Relaxed structures from a DFT study of H2S adsorbed on bare InP(110)

They can include metastable forms and reference structures, such as a clean host or a free molecule. Learned potentials proposed many of the starting structures, and made any amorphous part.

A slab (H2In30P30S), relaxed in r2SCAN+rVV10 with the first 24 atoms held:
63
Lattice="12.4857 0 0 0 11.7716 0 0 0 26" pbc="T T F"
P 2.082 1.655 5
P 6.243 1.657 5.001
P 10.404 1.655 5
P 2.081 7.543 5.002
P 6.243 7.545 5.001
P 10.405 7.543 5.002
In 0 0.414 5.651
In 4.163 0.413 5.651
In 8.323 0.413 5.651
In 0 6.3 5.651
In 4.162 6.301 5.651
In 8.323 6.301 5.651
In 2.083 2.927 7.23
In 6.243 2.928 7.231
In 10.403 2.927 7.23
In 2.08 8.813 7.234
In 6.243 8.815 7.232
In 10.406 8.813 7.234
P 0 4.403 7.308
P 4.162 4.407 7.311
P 8.323 4.407 7.311
P 0 10.293 7.313
P 4.161 10.292 7.313
P 8.325 10.292 7.313
In 0.003 0.005 9.393
In 4.161 0.004 9.394
In 8.324 0.001 9.392
P 2.082 1.506 9.391
P 6.242 1.498 9.382
P 10.406 1.498 9.382
In 0 5.896 9.389
In 4.163 5.899 9.392
In 8.324 5.909 9.388
P 2.08 7.398 9.394
P 6.24 7.4 9.392
P 10.409 7.398 9.392
P 8.325 4.426 11.446
In 2.082 2.94 11.536
In 6.258 2.945 11.509
In 10.392 2.945 11.508
P 4.165 4.411 11.474
P 12.484 4.41 11.473
P 4.177 10.287 11.475
P 8.325 10.274 11.469
P 12.473 10.288 11.474
In 2.082 8.822 11.551
In 6.253 8.777 11.578
In 10.397 8.778 11.577
In 0.023 0.414 13.121
In 4.141 0.414 13.121
In 8.323 0.399 13.108
In 4.168 6.309 13.14
In 12.482 6.309 13.139
In 8.327 6.138 13.324
P 10.404 1.65 13.74
P 6.244 1.652 13.74
P 2.082 1.678 13.784
P 2.082 7.546 13.777
P 6.253 7.521 13.796
P 10.398 7.523 13.795
H 7.354 3.536 14.915
H 9.306 3.534 14.912
S 8.331 4.361 15.409

A slab (H2In30P30S), relaxed in r2SCAN+rVV10 with the first 24 atoms held:
63
Lattice="12.4857 0 0 0 11.7716 0 0 0 26" pbc="T T F"
P 2.082 1.655 5
P 6.243 1.657 5.001
P 10.404 1.655 5
P 2.081 7.543 5.002
P 6.243 7.545 5.001
P 10.405 7.543 5.002
In 0 0.414 5.651
In 4.163 0.413 5.651
In 8.323 0.413 5.651
In 0 6.3 5.651
In 4.162 6.301 5.651
In 8.323 6.301 5.651
In 2.083 2.927 7.23
In 6.243 2.928 7.231
In 10.403 2.927 7.23
In 2.08 8.813 7.234
In 6.243 8.815 7.232
In 10.406 8.813 7.234
P 0 4.403 7.308
P 4.162 4.407 7.311
P 8.323 4.407 7.311
P 0 10.293 7.313
P 4.161 10.292 7.313
P 8.325 10.292 7.313
In 4.156 0.006 9.392
In 8.325 0.003 9.391
In 12.484 0.005 9.394
P 2.078 1.507 9.39
P 6.241 1.497 9.38
P 10.405 1.502 9.385
In 0 5.895 9.389
In 4.161 5.9 9.39
In 8.324 5.907 9.388
P 2.08 7.399 9.395
P 6.24 7.399 9.392
P 10.409 7.397 9.392
P 8.325 4.419 11.444
In 2.078 2.938 11.538
In 6.256 2.942 11.507
In 10.394 2.937 11.526
P 4.163 4.407 11.471
P 12.481 4.41 11.473
P 4.17 10.293 11.475
P 8.323 10.274 11.465
P 12.47 10.29 11.476
In 2.076 8.824 11.552
In 6.246 8.789 11.57
In 10.396 8.782 11.573
In 0.001 0.421 13.124
In 4.137 0.42 13.125
In 8.346 0.397 13.107
In 4.157 6.309 13.129
In 12.472 6.304 13.141
In 8.318 6.148 13.297
P 6.255 1.643 13.734
P 2.074 1.676 13.783
P 10.4 1.668 13.768
P 2.074 7.543 13.777
P 6.243 7.524 13.784
P 10.388 7.523 13.792
H 7.423 3.433 14.851
S 8.239 4.378 15.434
H 7.193 5.024 15.985
